Relaxed point defects in Hf6Pd5Ru2Al16 (I4/mmm)

Each is one defect in a periodic cell, named by the atoms that it adds and removes. Nearby atoms may have rearranged, and its site needn't be the most stable one. Unless it was free, the lattice is the bulk crystal's, which may come from another functional.

One interstitial N atom (Al32Hf12NPd10Ru4), relaxed in r2SCAN with the lattice free:
59
Lattice="-8.6661 0 0 0 -8.6661 0 0 0 12.3373" pbc="T T T"
Hf -7.065 -7.081 0.006
Hf -1.57 -7.081 0.006
Ru -8.651 -4.333 0.006
Pd -4.318 -4.333 0.006
Hf -7.065 -1.585 0.006
Hf -1.57 -1.585 0.006
N -8.651 0 0.006
Ru -4.318 0 0.006
Al -4.318 -6.441 1.448
Al -6.425 -4.333 1.448
Al -2.21 -4.333 1.448
Al -4.318 -2.225 1.448
Al -8.651 -5.754 2.05
Al -8.651 -2.912 2.05
Al -5.738 0 2.05
Al -2.897 0 2.05
Hf -8.651 0 2.277
Pd -6.508 -6.523 3.049
Pd -2.128 -6.523 3.049
Pd -6.508 -2.143 3.049
Pd -2.128 -2.143 3.049
Hf -4.318 -4.333 3.803
Al -4.318 -7.189 4.159
Al -7.173 -4.333 4.159
Al -1.462 -4.333 4.159
Al -4.318 -1.477 4.159
Al -8.651 -6.536 4.743
Al -8.651 -2.13 4.743
Al -6.52 0 4.743
Al -2.115 0 4.743
Hf -5.888 -5.903 6.175
Hf -2.747 -5.903 6.175
Ru -8.651 -4.333 6.175
Hf -5.888 -2.763 6.175
Hf -2.747 -2.763 6.175
Pd -8.651 0 6.175
Ru -4.318 0 6.175
Al -8.651 -6.536 7.607
Al -8.651 -2.13 7.607
Al -6.52 0 7.607
Al -2.115 0 7.607
Al -4.318 -7.189 8.191
Al -7.173 -4.333 8.191
Al -1.462 -4.333 8.191
Al -4.318 -1.477 8.191
Hf -4.318 -4.333 8.546
Pd -6.508 -6.523 9.3
Pd -2.128 -6.523 9.3
Pd -6.508 -2.143 9.3
Pd -2.128 -2.143 9.3
Hf -8.651 0 10.072
Al -8.651 -5.754 10.299
Al -8.651 -2.912 10.299
Al -5.738 0 10.299
Al -2.897 0 10.299
Al -4.318 -6.441 10.902
Al -6.425 -4.333 10.902
Al -2.21 -4.333 10.902
Al -4.318 -2.225 10.902
